Relaxed structures: amorphous SiO2/HfO2 with an oxide layer of 75% Ba and 25% P

Each slab has the added oxide between SiO2 below and HfO2 above. Learned potentials melted, quenched and relaxed it. DFT then relaxed only its middle, for up to 12 steps.

A slab (Ba6Hf24O107P2Si24), relaxed in r2SCAN:
163
Lattice="10.5 0 0 0 10.5 0 0 0 30" pbc="T T F"
O 8.038 7.598 5.381
O 9.515 9.741 5.403
O 1.297 8.131 5.466
O 1.598 0.231 5.63
O 1.614 5.299 5.583
O 8.597 4.931 5.766
O 2.584 2.646 5.88
O 6.602 9.758 5.86
Si 8.099 9.102 6.011
Si 0.568 9.525 5.964
O 4.185 0.449 6.341
Si 8.619 6.443 6.345
Si 1.216 6.733 6.307
O 0.085 3.268 6.378
Si 1.607 3.85 6.388
Si 2.69 1.112 6.463
O 10.165 6.702 6.746
Si 9.147 3.828 6.842
O 7.977 2.748 7.008
Si 5.559 10.349 6.999
O 2.138 6.81 7.642
O 8.351 9.051 7.622
O 0.426 9.484 7.59
O 6.371 1.012 7.746
O 7.773 6.522 7.717
O 2.039 4.202 7.907
O 2.243 1.185 8.033
O 9.152 0.88 8.208
Si 7.746 1.691 8.203
O 5.19 9.317 8.231
O 9.245 4.48 8.35
Si 9.56 9.828 8.378
Si 2.451 5.575 8.655
Si 8.066 5.465 8.898
O 4.051 5.562 8.9
O 6.657 4.666 8.977
Si 2.254 0.956 9.584
O 3.066 10.088 9.605
O 7.426 2.13 9.724
Si 5.221 4.721 9.727
O 4.946 3.107 9.758
Si 4.58 9.613 9.753
O 9.418 9.303 9.907
O 1.617 5.652 10.015
O 8.648 6.164 10.182
O 5.332 0.461 10.291
O 0.819 0.624 10.266
Si 5.914 1.949 10.373
O 2.782 2.164 10.536
O 4.381 8.445 10.896
O 5.463 5.3 11.234
Si 8.853 9.412 11.456
Si 1.56 5.595 11.627
Si 8.985 6.346 11.745
O 1.859 9.138 11.695
O 7.599 10.303 11.757
Si 1.021 10.481 11.78
O 6.244 2.354 11.893
O 0.013 5.887 12.037
Si 2.546 2.546 12.106
O 1.895 4.055 12.143
O 8.739 7.897 12.058
Si 3.182 8.27 12.123
Ba 8.917 2.294 12.208
O 2.625 6.688 12.185
O 10.05 10.188 12.308
O 7.905 5.344 12.465
O 1.626 1.27 12.632
Si 6.231 5.469 12.693
O 3.879 2.526 13.003
Si 5.487 2.605 13.335
O 3.686 8.852 13.487
O 5.893 4.159 13.631
O 5.96 6.725 13.572
Ba 6.11 9.195 13.888
O 6.076 1.622 14.396
O 9.782 1.644 14.431
O 9.935 4.169 14.381
O 0.828 8.119 14.791
P 10.368 2.891 15.129
O 8.681 8.245 15.078
O 1.384 2.837 15.308
Ba 2.444 0.05 15.693
P 10.093 8.229 15.682
Ba 1.811 5.548 15.777
Ba 7.963 5.496 15.821
Ba 7.847 0.624 16.107
O 5.029 9.928 16.337
O 9.63 2.962 16.501
O 10.14 6.847 16.516
O 10.26 9.562 16.506
O 3.73 1.327 18.096
O 3.72 4.723 18.115
O 3.72 8.036 18.141
O 0.986 1.16 18.234
O 6.284 1.3 18.224
O 6.24 4.735 18.167
O 0.973 4.761 18.189
O 8.959 4.818 18.242
O 8.992 1.113 18.304
O 6.234 8.077 18.278
Hf 4.966 9.871 18.274
O 1.001 8.187 18.415
O 8.961 8.23 18.381
Hf 10.128 2.949 18.544
Hf 4.902 2.951 18.628
Hf 4.905 6.437 18.681
Hf 10.134 6.521 18.689
Hf 10.2 9.906 18.679
Hf 2.354 1.199 19.719
Hf 7.564 1.167 19.818
Hf 2.293 4.698 19.757
Hf 7.573 4.727 19.782
Hf 2.401 8.204 19.797
Hf 7.552 8.237 19.83
O 3.459 9.958 19.78
O 3.468 2.978 20.027
O 8.681 2.971 19.962
O 3.473 6.403 20.087
O 8.677 6.457 20.128
O 8.729 9.961 20.139
O 0.932 2.982 20.174
O 6.155 2.985 20.233
O 6.196 9.962 20.159
O 0.945 6.388 20.266
O 6.158 6.404 20.268
O 0.984 9.983 20.273
O 2.082 1.202 21.918
O 7.333 1.202 21.922
O 2.08 4.702 21.92
O 7.332 4.702 21.924
O 2.083 8.202 21.916
O 7.334 8.201 21.922
O 4.804 1.202 22.114
O 10.054 1.202 22.11
O 4.802 4.7 22.114
O 10.052 4.703 22.114
O 4.806 8.201 22.113
O 10.053 8.202 22.113
Hf 0.668 2.953 22.401
Hf 5.92 2.952 22.406
Hf 5.919 6.45 22.404
Hf 0.668 6.453 22.4
Hf 0.669 9.952 22.399
Hf 5.92 9.951 22.404
Hf 3.332 1.2 23.504
Hf 8.585 1.2 23.505
Hf 3.331 4.699 23.504
Hf 8.582 4.701 23.508
Hf 3.333 8.2 23.501
Hf 8.583 8.201 23.506
O 9.73 2.95 23.928
O 2.037 2.953 23.876
O 4.479 2.951 23.931
O 7.289 2.954 23.881
O 4.477 6.449 23.926
O 2.036 6.456 23.875
O 7.287 6.453 23.88
O 9.73 6.452 23.929
O 4.479 9.95 23.927
O 2.038 9.955 23.873
O 7.288 9.954 23.879
O 9.731 9.952 23.927

A slab (Ba6Hf24O107P2Si24), relaxed in r2SCAN:
163
Lattice="10.5 0 0 0 10.5 0 0 0 30" pbc="T T F"
O 6.117 7.909 5.334
O 3.55 8.438 5.272
O 8.722 7.001 5.505
O 0.806 8.001 5.467
O 2.307 5.9 5.713
O 5.354 0.035 5.931
Si 2.321 7.546 5.894
O 6.654 5.325 5.974
Si 4.986 8.916 5.959
Si 7.18 6.887 6.064
O 6.625 2.439 6.336
Si 10.06 7.42 6.371
O 7.717 10.283 6.8
Si 6.469 0.862 6.856
O 0.992 3.598 6.907
Si 6.401 3.985 6.917
Si 1.484 5.181 6.962
O 0.138 6.085 7.131
O 9.618 8.591 7.422
O 4.889 4.062 7.487
O 2.421 7.739 7.509
O 7.299 7.582 7.55
O 4.834 8.659 7.565
Si 8.091 9.01 7.787
O 7.447 4.266 8.116
Si 1.266 2.675 8.242
O 2.571 5.163 8.188
O 0.709 1.144 8.355
O 2.889 2.609 8.433
Si 3.432 8.661 8.359
O 2.777 10.134 8.352
O 6.251 1.048 8.481
Si 3.678 4.028 8.553
O 8.055 9.813 9.234
Si 1.55 0.066 9.275
Si 7.222 0.663 9.698
O 0.81 3.399 9.663
Si 7.567 3.832 9.742
O 3.374 8.1 9.85
O 0.933 9.171 9.876
O 7.819 2.191 9.973
O 3.834 4.325 10.107
O 6.242 4.524 10.368
O 2.21 0.713 10.63
O 8.718 4.524 10.687
Si 1.998 8.192 10.705
O 6.385 0.095 10.974
O 1.349 6.819 11.105
O 4.97 2.194 11.183
Si 0.994 3.311 11.28
Si 3.979 3.441 11.425
Si 5.693 5.467 11.626
O 4.891 6.795 11.564
O 10.475 2.176 11.801
O 2.516 2.93 11.86
Si 5.499 0.934 12.021
Si 2.521 0.09 12.093
O 0.719 4.623 12.133
O 2.424 8.965 12.088
Si 8.559 5.254 12.156
O 9.55 6.505 12.29
O 7.067 5.794 12.423
O 4.744 4.362 12.517
Si 0.655 6.214 12.461
O 4.079 0.306 12.58
O 9.067 0.398 13.066
O 1.349 0.469 13.142
Si 10.408 1.321 13.165
O 6.438 1.254 13.31
O 8.741 4.184 13.421
Ba 4.971 7.893 13.791
O 1.225 6.677 13.854
Si 7.668 0.277 13.965
O 7.086 9.299 14.001
O 10.496 2.072 14.559
P 8.105 4.535 14.84
O 6.711 3.946 14.948
Ba 4.477 2.639 15.003
O 8.241 6.011 15.106
Ba 1.419 8.975 15.164
O 8.066 0.79 15.444
O 3.5 0.08 15.544
O 8.957 3.839 15.938
O 5.477 6.373 15.99
Ba 8.094 8.314 16.207
Hf 9.603 1.856 16.344
O 3.098 7.179 16.284
O 3.664 4.71 16.527
Ba 0.845 5.228 16.554
P 4.153 6.168 16.707
O 0.143 0.247 16.941
O 0.06 7.787 17.064
O 5.662 1.348 17.174
O 5.461 8.883 17.277
Hf 4.212 10.448 17.288
O 0.585 2.73 17.388
Ba 6.616 4.402 17.63
O 8.289 2.257 18.312
O 4.522 6.262 18.293
O 3.135 1.748 18.355
O 2.574 9.587 18.448
Hf 1.149 1.168 18.511
O 7.413 6.662 18.57
Hf 0.9 8.193 18.739
O 7.671 9.693 18.692
O 1.83 6.407 18.77
Hf 6.679 1.104 18.888
Hf 6.161 8.186 19.008
O 9.65 4.742 19.29
O 0.158 10.052 19.505
O 5.17 10.283 19.505
O 5.548 2.62 19.679
O 0.31 2.173 20.014
Hf 3.289 6.305 20.026
O 9.911 7.717 20.008
Hf 3.669 2.582 20.15
Hf 9.075 2.97 20.112
Hf 8.6 6.16 20.153
O 4.685 7.846 20.303
Hf 3.497 9.579 20.336
Hf 8.921 9.592 20.295
O 2.908 4.388 20.53
O 7.908 0.983 20.669
O 2.218 8.005 20.727
O 2.647 0.901 20.759
O 7.624 4.457 20.781
O 7.495 8.056 20.764
O 3.625 2.711 22.384
O 8.874 2.709 22.383
O 3.626 6.2 22.383
O 8.874 6.206 22.382
O 3.628 9.701 22.378
O 8.88 9.703 22.382
O 1.095 2.704 22.573
O 6.346 2.706 22.576
O 1.096 6.203 22.573
O 6.347 6.204 22.579
O 1.101 9.704 22.581
O 6.351 9.702 22.571
Hf 2.212 0.956 22.863
Hf 7.464 0.956 22.859
Hf 2.215 4.455 22.865
Hf 7.464 4.455 22.865
Hf 2.215 7.953 22.86
Hf 7.467 7.953 22.864
Hf 4.877 2.704 23.969
Hf 10.126 2.704 23.967
Hf 4.878 6.202 23.97
Hf 10.128 6.203 23.968
Hf 4.88 9.701 23.962
Hf 10.127 9.703 23.97
O 3.581 0.956 24.334
O 8.828 0.958 24.335
O 3.582 4.461 24.343
O 8.832 4.461 24.34
O 3.584 7.954 24.333
O 8.835 7.956 24.34
O 0.771 0.956 24.392
O 6.022 0.951 24.384
O 0.775 4.452 24.391
O 6.026 4.451 24.394
O 0.777 7.951 24.39
O 6.027 7.955 24.391

A slab (Ba6Hf24O107P2Si24), relaxed in r2SCAN:
163
Lattice="10.5 0 0 0 10.5 0 0 0 30" pbc="T T F"
O 10.174 3.996 5.329
O 0.719 6.55 5.397
O 10.313 9.225 5.49
O 7.575 3.194 5.631
O 9.475 1.37 5.721
O 2.319 4.42 5.708
O 6.128 1.006 5.807
Si 9.132 2.937 6.038
O 4.923 3.544 5.982
Si 0.816 5 5.961
Si 0.765 8.012 6.101
O 4.152 6.164 6.25
O 2.261 8.677 6.161
Si 6.217 2.586 6.308
Si 10.264 0.127 6.374
O 5.412 8.695 6.384
Si 3.755 4.588 6.48
O 3.888 0.28 6.56
O 1.303 0.606 6.59
Si 5.433 10.312 6.701
Si 2.505 10.096 6.963
Si 4.936 7.294 7.126
O 9.269 3.171 7.642
O 0.504 5.069 7.559
O 6.242 6.45 7.573
O 0.287 7.834 7.645
O 9.679 10.195 7.837
O 6.409 2.52 7.934
O 3.454 4.271 8.044
O 8.171 8.088 7.995
O 6.099 10.469 8.184
Si 9.75 4.507 8.427
O 4.032 7.667 8.43
Si 9.619 8.668 8.395
O 8.523 5.543 8.553
Si 7.463 6.754 8.566
O 2.544 9.824 8.555
Si 6.594 1.3 8.995
Si 3.394 8.734 9.442
Si 3.037 3.898 9.567
O 2.184 2.49 9.771
O 5.197 1.363 9.864
O 10.139 4.189 9.915
O 7.795 1.341 10.038
O 9.883 8.941 9.98
O 6.856 7.144 10.064
O 2.286 5.157 10.279
O 2.333 7.847 10.291
O 4.704 8.97 10.439
O 4.338 3.701 10.546
O 4.477 6.433 10.942
O 1.51 10.472 10.857
Si 2.868 6.48 10.995
Si 5.558 7.637 10.953
Si 2.005 1.517 11.077
Si 4.816 2.264 11.117
Si 0.227 9.469 11.276
Si 7.491 1.333 11.68
Ba 8.936 5.241 11.759
O 3.473 1.606 11.85
O 6.149 2.285 12.02
O 0.369 8.043 12.026
O 0.957 2.18 12.165
O 8.759 2.229 12.286
O 7.253 10.453 12.347
O 10.053 10.453 12.4
O 6.047 7.81 12.497
O 2.433 6.51 12.558
O 6.698 4.924 12.693
Si 10.099 1.512 12.862
Si 1.075 7.213 13.254
O 0.204 5.921 13.648
Ba 2.302 4.083 13.811
Si 5.886 4.78 14.011
P 5.575 7.703 14.003
O 4.758 3.687 14.305
O 5.038 6.239 14.291
O 4.458 8.663 14.289
Ba 5.853 0.599 14.445
O 10.261 1.849 14.432
O 1.316 8.251 14.413
O 6.787 7.878 14.885
O 7.106 4.837 15.277
Ba 9.346 8.199 15.476
O 8.228 10.479 15.453
O 7.202 2.399 15.925
Hf 9.167 1.404 16.112
Ba 2.458 9.383 16.273
P 7.445 3.822 16.406
O 4.748 0.088 16.653
O 8.982 3.787 16.737
O 0.136 0.293 16.955
O 0.599 7.42 17.213
Ba 5.594 7.03 17.388
O 6.546 4.27 17.579
O 6.773 9.149 18.275
O 8.92 1.749 18.443
O 3.922 8.81 18.508
Hf 5.264 10.469 18.469
O 3.722 1.882 18.602
O 4.01 5.146 18.574
O 6.264 1.778 18.67
O 8.947 5.46 18.679
Hf 9.985 3.632 18.805
Hf 10.32 0.206 18.941
Hf 5.051 3.414 18.934
Hf 10.442 6.929 18.905
O 9.449 8.823 18.878
O 1.003 4.928 19.145
O 0.831 2.162 19.349
O 1.606 10.24 19.674
O 6.663 7.011 19.858
O 1.58 7.265 20
Hf 2.771 5.468 20.102
Hf 7.73 8.79 20.051
Hf 2.594 1.617 20.163
Hf 7.605 1.714 20.192
Hf 2.953 8.742 20.202
O 6.494 3.719 20.323
Hf 7.714 5.441 20.284
O 6.64 10.484 20.444
O 9.153 0.238 20.645
O 3.628 3.532 20.609
O 9.098 3.545 20.569
O 3.922 0.077 20.66
O 3.957 7.012 20.731
O 9.104 7.027 20.731
O 2.696 1.828 22.315
O 7.947 1.83 22.32
O 2.687 5.314 22.318
O 7.937 5.314 22.32
O 2.694 8.818 22.317
O 7.946 8.817 22.318
O 5.221 1.823 22.513
O 10.47 1.819 22.51
O 5.213 5.322 22.519
O 10.464 5.316 22.515
O 5.216 8.819 22.514
O 10.47 8.814 22.507
Hf 4.106 0.072 22.802
Hf 9.357 0.066 22.8
Hf 4.1 3.57 22.805
Hf 9.347 3.566 22.806
Hf 4.1 7.069 22.805
Hf 9.352 7.065 22.803
Hf 1.438 1.819 23.898
Hf 6.689 1.822 23.902
Hf 1.433 5.314 23.902
Hf 6.684 5.319 23.906
Hf 1.437 8.815 23.898
Hf 6.687 8.819 23.9
O 0.289 0.065 24.325
O 2.728 0.071 24.266
O 5.54 0.07 24.328
O 7.98 0.071 24.267
O 0.282 3.566 24.332
O 2.724 3.568 24.276
O 5.533 3.57 24.334
O 7.974 3.57 24.281
O 0.285 7.067 24.33
O 2.725 7.067 24.273
O 5.535 7.074 24.335
O 7.977 7.067 24.271

A slab (Ba6Hf24O107P2Si24), relaxed in r2SCAN:
163
Lattice="10.5 0 0 0 10.5 0 0 0 30" pbc="T T F"
O 3.506 0.895 5.239
O 6.03 0.002 5.367
O 0.724 1.404 5.39
O 8.492 1.073 5.467
O 3.828 8.836 5.678
Si 4.524 10.298 5.903
Si 2.151 1.126 6.122
Si 9.848 1.529 6.247
O 1.508 7.546 6.24
Si 7.138 0.727 6.312
O 7.426 4.479 6.296
O 4.62 3.964 6.352
O 1.972 4.996 6.449
O 9.909 5.659 6.53
O 9.697 3.078 6.653
Si 2.565 8.672 6.723
O 1.912 10.171 6.844
O 6.497 2.115 6.883
Si 0.924 6.165 6.914
O 2.488 2.455 7.018
Si 6.124 3.7 6.955
Si 3.104 3.962 7.019
Si 8.919 4.444 7.002
O 4.598 0.019 7.541
O 7.571 10.186 7.496
O 9.974 0.565 7.56
O 3.237 8.404 8.197
Si 8.942 10.105 8.378
O 6.092 4.233 8.498
O 3.309 4.565 8.484
O 0.801 6.593 8.483
O 8.658 4.427 8.62
O 9.435 8.549 8.613
Si 4.135 9.627 8.825
Si 7.379 3.839 9.436
Si 9.935 7.196 9.388
O 7.325 2.245 9.711
O 3.163 0.117 9.778
Si 4.1 5.282 9.791
O 5.368 9.265 9.772
O 8.912 0.181 9.87
O 8.481 6.61 9.886
O 5.47 6.229 9.971
O 2.933 6.265 10.373
Si 7.98 1.161 10.73
Si 7.002 6.334 10.734
O 4.282 4.02 10.804
O 7.296 4.651 10.79
O 0.292 7.193 10.793
Si 2.853 0.785 11.23
O 7.024 7.991 11.228
O 1.737 2.047 11.254
Si 1.631 6.386 11.299
Si 6.019 9.274 11.282
O 6.924 0.182 11.473
O 1.183 4.843 11.698
O 4.203 1.542 11.807
O 8.889 2.006 11.758
Si 4.319 3.137 12.136
O 2.356 10.107 12.225
Si 1.515 3.338 12.272
O 2.038 7.377 12.525
O 6.687 6.041 12.607
O 5.114 9.235 12.573
O 5.728 3.39 12.903
O 2.973 3.49 13.024
Si 1.812 8.879 13.14
Si 9.134 2.599 13.248
O 0.276 3.003 13.313
O 8.296 4.021 13.39
Si 6.759 4.606 13.382
Ba 8.726 7.902 13.572
O 0.357 9.229 13.664
Ba 6.222 0.696 14.323
O 8.729 1.548 14.368
Ba 5.307 7.503 14.505
O 2.754 8.74 14.526
O 6.215 5.006 14.861
O 7.219 9.122 15.127
O 2.142 6.411 15.383
Ba 0.263 0.494 15.628
O 2.932 0.848 15.811
O 8.57 6.379 15.831
P 2.438 7.817 15.797
Ba 0.122 4.83 15.917
O 1.244 8.448 16.547
O 8.267 3.582 16.648
O 3.746 7.934 16.579
Hf 7.143 5.319 16.66
P 3.044 1.944 16.817
O 4.402 2.685 16.759
O 1.707 2.79 16.804
O 6.026 6.879 17.476
Ba 8.299 8.34 17.615
O 10.458 9.901 18.307
O 3.004 1.553 18.367
O 6.277 4.251 18.399
O 10.347 4.287 18.49
O 8.248 5.535 18.54
Hf 4.696 8.065 18.544
O 6.149 9.478 18.461
Hf 8.35 3.259 18.573
O 3.149 9.503 18.577
Hf 1.373 8.459 18.66
O 3.145 4.051 18.783
O 6.868 1.797 18.928
Hf 4.914 2.894 18.876
O 9.833 1.911 18.966
Hf 1.312 3.039 19.042
O 2.75 6.96 18.982
O 10.484 7.151 19.032
O 5.019 6.692 20.034
Hf 6.431 0.137 20.051
Hf 3.12 0.247 20.139
Hf 10.192 0.294 20.076
Hf 6.736 5.607 20.092
Hf 9.772 5.676 20.053
Hf 3.282 5.471 20.161
O 4.752 1.441 20.279
O 1.439 1.519 20.377
O 8.341 9.993 20.421
O 1.331 9.415 20.543
O 8.276 4.063 20.569
O 4.928 4.174 20.588
O 1.34 4.478 20.563
O 8.198 6.824 20.622
O 4.759 9.392 20.608
O 3.076 0.125 22.241
O 6.58 0.126 22.243
O 10.081 0.127 22.237
O 3.068 5.377 22.234
O 6.572 5.375 22.229
O 10.082 5.376 22.233
O 3.079 2.849 22.434
O 10.082 2.849 22.436
O 6.584 2.85 22.431
O 3.075 8.1 22.435
O 6.577 8.1 22.426
O 10.076 8.101 22.429
Hf 1.33 3.967 22.722
Hf 4.829 3.966 22.715
Hf 8.333 3.964 22.718
Hf 1.325 9.217 22.722
Hf 4.827 9.217 22.725
Hf 8.328 9.217 22.721
Hf 3.081 1.38 23.825
Hf 6.582 1.383 23.825
Hf 10.082 1.378 23.825
Hf 3.073 6.628 23.819
Hf 6.574 6.63 23.814
Hf 10.075 6.631 23.819
O 1.328 0.086 24.197
O 4.83 0.087 24.198
O 8.335 0.087 24.195
O 4.833 2.53 24.245
O 1.326 5.337 24.195
O 4.823 5.337 24.184
O 8.326 5.339 24.185
O 1.322 7.78 24.248
O 4.827 7.777 24.247
O 8.323 7.779 24.246
O 1.332 2.529 24.252
O 8.331 2.53 24.252

A slab (Ba6Hf24O107P2Si24), relaxed in r2SCAN:
163
Lattice="10.5 0 0 0 10.5 0 0 0 30" pbc="T T F"
O 3.889 1.062 5.444
O 4.682 3.587 5.36
O 5.248 6.187 5.438
O 7.399 4.626 5.472
O 4.439 8.883 5.534
O 2.062 2.992 5.797
O 0.279 1.008 5.877
Si 5.783 4.693 5.855
O 9.86 3.636 6.048
Si 3.622 2.554 6.083
O 8.658 9.953 6.133
O 9.553 6.292 6.206
Si 5.192 7.603 6.232
Si 4.602 10.347 6.241
O 6.201 0.14 6.409
Si 0.587 2.57 6.369
Si 8.778 4.847 6.372
O 6.732 8.081 6.509
O 0.325 8.695 6.644
Si 10.162 10.208 6.674
Si 7.301 9.563 6.912
Si 10.303 7.266 7.298
O 5.727 4.439 7.448
O 4.367 7.405 7.603
O 3.867 2.398 7.703
O 4.069 10.345 7.787
O 8.222 4.952 7.919
O 1.017 6.368 7.914
O 0.714 2.523 7.984
O 10.142 0.188 8.228
O 9.318 7.638 8.542
O 7.586 9.566 8.514
Si 6.739 4.906 8.605
Si 4.22 1.172 8.729
Si 10.347 1.604 8.995
O 5.889 1.343 9.122
O 8.713 2.041 9.082
Si 4.479 6.776 9.076
O 5.93 6.102 9.287
O 3.18 5.819 9.366
Si 1.554 6.1 9.427
Si 8.448 8.615 9.53
Si 7.202 2.132 9.726
O 6.754 3.707 9.673
O 3.52 1.553 10.106
O 0.798 4.88 10.161
O 4.482 7.916 10.229
O 1.277 7.469 10.273
O 0.383 1.186 10.454
O 7.707 7.608 10.542
O 9.11 9.73 10.499
O 2.348 9.91 10.46
Si 1.733 8.655 11.24
Si 10.137 0.051 11.406
Si 3.195 0.541 11.351
O 7.328 1.93 11.356
O 9.475 3.427 11.493
Si 10.445 4.735 11.585
O 9.56 6.107 11.689
Si 4.424 8.519 11.738
O 4.527 10.134 11.696
Si 7.999 6.601 11.827
Ba 5.087 3.961 11.935
O 6.989 5.407 11.964
O 0.526 9.347 12.097
O 2.884 8.101 12.269
Si 8.573 2.374 12.361
O 9.488 0.972 12.567
O 2.61 1.328 12.565
O 5.484 7.888 12.736
O 0.898 4.656 12.844
O 8.04 7.545 13.176
Si 6.716 8.363 13.725
O 8.201 2.822 13.829
O 6.938 9.884 13.917
Ba 0.867 6.921 14.237
Ba 1.366 2.595 14.389
O 4.91 4.458 14.397
O 2.52 5.109 15.022
O 6.3 7.54 15.141
Ba 8.788 0.355 15.331
P 3.817 4.479 15.489
O 0.644 9.25 15.544
Ba 7.158 4.195 15.764
O 3.535 3.011 15.882
P 6.798 7.851 16.586
O 0.331 1.705 16.747
O 4.439 5.214 16.713
O 7.609 9.085 16.705
O 2.998 7.744 16.864
O 7.641 6.594 17.01
O 0.304 6.811 17.033
O 7.373 2.023 17.133
Hf 1.291 8.581 17.182
O 5.617 7.84 17.568
Ba 3.869 1.417 17.799
Hf 3.968 6.636 18.172
Hf 0.376 1.175 18.547
O 1.882 10.192 18.46
O 9.045 4.986 18.727
O 9.174 10.309 18.65
O 5.846 0.181 18.825
O 2.311 5.346 18.761
Hf 7.567 1.251 18.857
Hf 0.354 6.133 18.859
O 5.724 5.58 18.953
Hf 7.565 6.476 19.097
O 1.659 2.418 19.376
O 1.375 7.796 19.359
O 9.427 2.172 19.55
O 9.396 7.382 19.642
O 4.154 3.036 19.732
O 4.016 8.153 19.716
O 7.099 2.883 20.023
O 7.113 8.126 20.11
Hf 2.397 3.994 20.275
Hf 9.033 9.233 20.346
Hf 2.264 9.291 20.31
Hf 5.557 9.414 20.278
Hf 8.986 3.859 20.384
Hf 5.572 4.185 20.382
O 0.392 4.874 20.703
O 0.396 10.18 20.798
O 7.479 0.02 20.858
O 7.481 5.296 20.86
O 3.856 10.479 20.865
O 3.904 5.28 20.951
O 2.153 4 22.49
O 5.652 4 22.489
O 9.147 4.002 22.492
O 5.664 9.25 22.49
O 2.163 9.251 22.486
O 9.158 9.252 22.486
O 2.155 1.28 22.68
O 5.657 1.278 22.686
O 9.156 1.282 22.683
O 2.157 6.529 22.684
O 5.659 6.529 22.686
O 9.158 6.53 22.685
Hf 0.406 0.167 22.965
Hf 3.906 0.166 22.969
Hf 7.407 0.165 22.973
Hf 0.406 5.416 22.972
Hf 3.907 5.416 22.97
Hf 7.406 5.415 22.974
Hf 2.153 2.751 24.073
Hf 5.653 2.753 24.075
Hf 9.153 2.752 24.076
Hf 2.16 8.004 24.072
Hf 5.661 8.003 24.076
Hf 9.16 8.003 24.073
O 0.399 4.047 24.446
O 7.396 4.048 24.45
O 3.902 4.051 24.447
O 0.409 9.299 24.439
O 3.911 9.302 24.447
O 7.412 9.299 24.449
O 0.405 1.604 24.497
O 3.901 1.608 24.495
O 7.405 1.605 24.5
O 0.41 6.857 24.5
O 3.908 6.859 24.495
O 7.41 6.855 24.501

A slab (Ba6Hf24O107P2Si24), relaxed in r2SCAN:
163
Lattice="10.5 0 0 0 10.5 0 0 0 30" pbc="T T F"
O 6.951 3.549 5.297
O 6.337 0.711 5.367
O 8.089 6.135 5.623
O 4.456 2.57 5.668
O 9.718 8.455 5.68
Si 6.037 2.273 5.809
O 7.079 8.586 5.849
O 1.895 8.942 5.831
O 0.237 0.528 5.974
Si 8.378 7.651 6.215
O 2.039 2.406 6.304
Si 7.242 4.876 6.27
Si 0.393 9.435 6.273
O 4.548 9.423 6.339
Si 6.135 9.835 6.288
O 3.613 6.975 6.359
O 5.799 5.492 6.663
Si 3.227 8.515 6.686
O 9.952 2.892 6.795
Si 0.662 1.818 6.88
Si 3.451 2.865 6.923
O 3.433 4.455 7.206
Si 4.321 5.8 7.229
O 6.229 2.314 7.406
O 8.01 4.345 7.614
O 8.595 7.397 7.802
O 6.647 10.227 7.786
O 0.296 9.447 7.886
Si 8.977 3.139 8.078
O 3.767 2.085 8.341
O 2.76 8.645 8.26
Si 6.831 1.205 8.407
O 0.946 1.65 8.491
O 8.358 1.677 8.509
O 4.397 6.359 8.726
Si 1.286 8.733 8.948
O 0.512 7.299 9.124
Si 9.361 7.364 9.232
O 9.83 3.506 9.407
Si 0.643 2.615 9.747
O 5.963 1.441 9.767
Si 4.366 1.841 9.828
O 1.838 3.632 9.99
O 8.921 8.735 10.003
O 9.015 6.132 10.237
Si 4.2 6.657 10.312
O 1.151 9.583 10.304
O 3.606 0.62 10.565
O 3.422 7.976 10.638
O 4.223 3.157 10.789
O 0.49 1.652 11.035
O 3.198 5.556 11.047
O 5.638 6.4 11.057
Si 2.872 4.005 11.178
Si 0.738 0.127 11.458
Si 8.761 8.992 11.597
Si 9.111 6.081 11.874
O 7.22 9.349 11.86
O 9.829 10.126 12.095
Si 3.626 0.267 12.175
O 9.31 7.643 12.347
O 10.452 5.335 12.427
O 7.715 5.517 12.42
Ba 1.914 7.642 12.484
O 4.523 9.441 12.518
O 1.992 10.443 12.509
O 2.101 3.799 12.591
Si 6.144 6.056 12.575
O 4.068 1.492 13.043
Si 6.078 9.128 13.047
Ba 6.415 2.386 13.307
O 5.412 4.941 13.425
O 6.098 7.508 13.394
Si 0.97 4.604 13.545
O 6.401 10.114 14.218
O 1.856 5.768 14.306
O 0.333 3.601 14.571
Ba 2.615 2.299 15.08
O 8.672 5.705 15.535
O 5.125 1.988 15.584
O 7.244 3.203 15.708
Ba 6.006 5.621 16.043
O 0.188 7.151 16.032
Hf 1.988 6.171 16.387
P 9.239 6.781 16.432
Ba 5.064 9.786 16.388
P 6.228 2.402 16.555
O 8.237 7.926 16.59
O 2.811 0.534 16.736
O 2.818 4.442 16.835
O 3.306 7.498 16.892
Ba 9.496 3.55 16.993
O 6.871 1.108 17.099
O 5.684 3.311 17.658
O 9.383 6.239 17.916
O 9.719 1.451 18.302
O 6.564 6.381 18.4
O 1.36 2.575 18.535
O 1.629 6.11 18.481
Hf 2.433 0.764 18.603
O 6.624 9.34 18.554
O 1.344 9.422 18.61
O 9.163 9.427 18.669
Hf 8.052 7.757 18.789
Hf 7.974 0.611 18.887
Hf 2.768 3.96 18.886
Hf 2.701 7.982 18.933
O 3.858 9.795 19.041
O 7.599 2.549 19.184
O 3.823 2.163 19.258
O 4.486 4.587 19.628
O 9.79 4.195 19.796
Hf 5.809 2.798 19.9
Hf 10.355 2.25 20.071
Hf 0.23 5.876 20.099
O 4.302 7.538 20.051
Hf 5.708 6.021 20.15
O 9.507 7.511 20.242
Hf 0.007 9.447 20.168
Hf 5.455 9.356 20.167
O 6.323 0.722 20.433
O 1.352 0.728 20.523
O 9.212 0.616 20.626
O 1.76 4.434 20.584
O 1.54 7.774 20.596
O 6.854 7.813 20.616
O 6.78 4.392 20.703
O 0.346 2.521 22.251
O 5.595 2.522 22.258
O 0.346 6.022 22.253
O 5.595 6.021 22.259
O 0.347 9.521 22.253
O 5.596 9.521 22.258
O 2.875 9.517 22.45
O 2.873 2.517 22.453
O 8.121 2.517 22.454
O 2.873 6.017 22.452
O 8.122 6.018 22.453
O 8.124 9.516 22.454
Hf 1.762 0.766 22.737
Hf 7.011 0.766 22.742
Hf 1.761 4.267 22.736
Hf 7.01 4.267 22.742
Hf 1.761 7.767 22.736
Hf 7.01 7.767 22.742
Hf 4.346 2.515 23.843
Hf 9.599 2.516 23.837
Hf 4.345 6.016 23.842
Hf 9.598 6.016 23.838
Hf 4.346 9.515 23.841
Hf 9.599 9.515 23.84
O 0.393 0.77 24.21
O 5.642 0.768 24.215
O 0.393 4.268 24.208
O 5.642 4.268 24.216
O 0.394 7.769 24.21
O 5.642 7.769 24.216
O 3.201 0.766 24.265
O 8.453 0.766 24.265
O 3.201 4.267 24.264
O 8.453 4.267 24.264
O 3.2 7.766 24.263
O 8.453 7.766 24.267
